Relaxed crystal structures

Cd2O(CO3) (Pnma), relaxed in r2SCAN:
{"group": "Pnma", "cell": {"a": 10.222, "b": 3.704, "c": 9.566}, "sites": [["Cd", "4c", 0.1027, 0.25, 0.5802], ["Cd", "4c", 0.0961, 0.25, 0.1826], ["C", "4c", 0.171, 0.25, 0.8848], ["O", "4c", 0.046, 0.25, 0.8824], ["O", "4c", 0.2403, 0.25, 0.7723], ["O", "4c", 0.2305, 0.25, 1.0058], ["O", "4c", 0.0057, 0.25, 0.3742]]}

GaAl15C4O16 (Pm), relaxed in r2SCAN:
{"group": "Pm", "cell": {"a": 9.112, "b": 5.751, "c": 8.57, "beta": 90.07}, "sites": [["Ga", "1a", 0.7046, 0, 0.8917], ["Al", "2c", 0.0009, 0.229, 0.8366], ["Al", "2c", 0.4993, 0.2293, 0.167], ["Al", "2c", 0, 0.2715, 0.3358], ["Al", "2c", 0.4982, 0.273, 0.6617], ["Al", "1a", 0.2104, 0, 0.1012], ["Al", "1b", 0.7107, 0.5, 0.3985], ["Al", "1b", 0.2087, 0.5, 0.6017], ["Al", "1a", 0.793, 0, 0.5609], ["Al", "1a", 0.2885, 0, 0.4382], ["Al", "1b", 0.7906, 0.5, 0.0632], ["Al", "1b", 0.2913, 0.5, 0.9382], ["O", "1a", 0.9461, 0, 0.6955], ["O", "1a", 0.4438, 0, 0.307], ["O", "1b", 0.945, 0.5, 0.1973], ["O", "1b", 0.446, 0.5, 0.8035], ["O", "1a", 0.0914, 0, 0.941], ["O", "1a", 0.5888, 0, 0.0653], ["O", "1b", 0.0894, 0.5, 0.4419], ["O", "1b", 0.5888, 0.5, 0.5566], ["O", "2c", 0.828, 0.2603, 0.9358], ["O", "2c", 0.3246, 0.2555, 0.0658], ["O", "2c", 0.8248, 0.2454, 0.4354], ["O", "2c", 0.323, 0.2451, 0.5647], ["C", "1a", 0.1149, 0, 0.304], ["C", "1a", 0.6137, 0, 0.6888], ["C", "1b", 0.117, 0.5, 0.8049], ["C", "1b", 0.6155, 0.5, 0.1965]]}

InAl15C4O16 (Pm), relaxed in r2SCAN:
{"group": "Pm", "cell": {"a": 9.183, "b": 5.772, "c": 8.699, "beta": 90.07}, "sites": [["In", "1a", 0.6994, 0, 0.8855], ["Al", "2c", 0.0051, 0.2306, 0.8404], ["Al", "2c", 0.4971, 0.2304, 0.1738], ["Al", "2c", 0, 0.2718, 0.3377], ["Al", "2c", 0.4929, 0.2744, 0.6507], ["Al", "1a", 0.2127, 0, 0.1006], ["Al", "1b", 0.7121, 0.5, 0.3982], ["Al", "1b", 0.2052, 0.5, 0.602], ["Al", "1a", 0.7941, 0, 0.558], ["Al", "1a", 0.283, 0, 0.4373], ["Al", "1b", 0.795, 0.5, 0.07], ["Al", "1b", 0.2959, 0.5, 0.9358], ["O", "1a", 0.9402, 0, 0.7025], ["O", "1a", 0.436, 0, 0.3092], ["O", "1b", 0.9447, 0.5, 0.2045], ["O", "1b", 0.4454, 0.5, 0.795], ["O", "1a", 0.0981, 0, 0.9385], ["O", "1a", 0.5889, 0, 0.0833], ["O", "1b", 0.0873, 0.5, 0.4442], ["O", "1b", 0.5842, 0.5, 0.5487], ["O", "2c", 0.8399, 0.2693, 0.9445], ["O", "2c", 0.3273, 0.2566, 0.0651], ["O", "2c", 0.8264, 0.2464, 0.4373], ["O", "2c", 0.3171, 0.2457, 0.5614], ["C", "1a", 0.113, 0, 0.301], ["C", "1a", 0.606, 0, 0.666], ["C", "1b", 0.1211, 0.5, 0.8049], ["C", "1b", 0.6162, 0.5, 0.1987]]}

Ba4Hf2C2O7 (P4/mmm), relaxed in r2SCAN:
{"group": "P4/mmm", "cell": {"a": 4.197, "c": 14.838}, "sites": [["Ba", "1c", 0.5, 0.5, 0], ["Ba", "2h", 0.5, 0.5, 0.2666], ["Ba", "1b", 0, 0, 0.5], ["Hf", "2g", 0, 0, 0.1427], ["O", "1a", 0, 0, 0], ["O", "4i", 0, 0.5, 0.1397], ["O", "2g", 0, 0, 0.2826], ["C", "2h", 0.5, 0.5, 0.458]]}

Ba4Hf2C2O7 (P4/nmm), relaxed in r2SCAN:
{"group": "P4/nmm", "origin": 2, "cell": {"a": 5.902, "c": 15.316}, "sites": [["Ba", "2a", 0.75, 0.25, 0], ["Ba", "2c", 0.25, 0.25, 0.4482], ["Ba", "4f", 0.75, 0.25, 0.2639], ["Hf", "2c", 0.25, 0.25, 0.137], ["Hf", "2c", 0.25, 0.25, 0.8602], ["C", "4f", 0.75, 0.25, 0.4591], ["O", "2c", 0.25, 0.25, 0.0015], ["O", "2c", 0.25, 0.25, 0.2788], ["O", "2c", 0.25, 0.25, 0.73], ["O", "8j", 0.001, 0.001, 0.1368]]}

Ba4Hf2C2O7 (Pmma), relaxed in r2SCAN:
{"group": "Pmma", "cell": {"a": 8.36, "b": 4.181, "c": 15.264}, "sites": [["Ba", "2b", 0, 0.5, 0], ["Ba", "2e", 0.25, 0, 0.4491], ["Ba", "4j", 0.9855, 0.5, 0.2647], ["Hf", "2e", 0.25, 0, 0.1426], ["Hf", "2e", 0.25, 0, 0.8653], ["C", "4j", 1.0067, 0.5, 0.4592], ["O", "2e", 0.25, 0, 0.0045], ["O", "2e", 0.25, 0, 0.2817], ["O", "2e", 0.25, 0, 0.7326], ["O", "4i", 0.0006, 0, 0.1369], ["O", "2f", 0.25, 0.5, 0.1435], ["O", "2f", 0.25, 0.5, 0.8689]]}

Ba5Hf3C2O10 (Pmma), relaxed in r2SCAN:
{"group": "Pmma", "cell": {"a": 8.359, "b": 4.181, "c": 19.43}, "sites": [["Ba", "4j", 1.001, 0.5, 0.1065], ["Ba", "2e", 0.25, 0, 0.4601], ["Ba", "4j", 0.986, 0.5, 0.3152], ["Hf", "2e", 0.25, 0, 0.0013], ["Hf", "2e", 0.25, 0, 0.2191], ["Hf", "2e", 0.25, 0, 0.7859], ["C", "4j", 0.0074, 0.5, 0.4679], ["O", "2a", 0, 0, 0], ["O", "2f", 0.25, 0.5, 0.0022], ["O", "2e", 0.25, 0, 0.1097], ["O", "2e", 0.25, 0, 0.8947], ["O", "2e", 0.25, 0, 0.3281], ["O", "2e", 0.25, 0, 0.6817], ["O", "4i", 0.0009, 0, 0.2151], ["O", "2f", 0.25, 0.5, 0.2192], ["O", "2f", 0.25, 0.5, 0.7886]]}
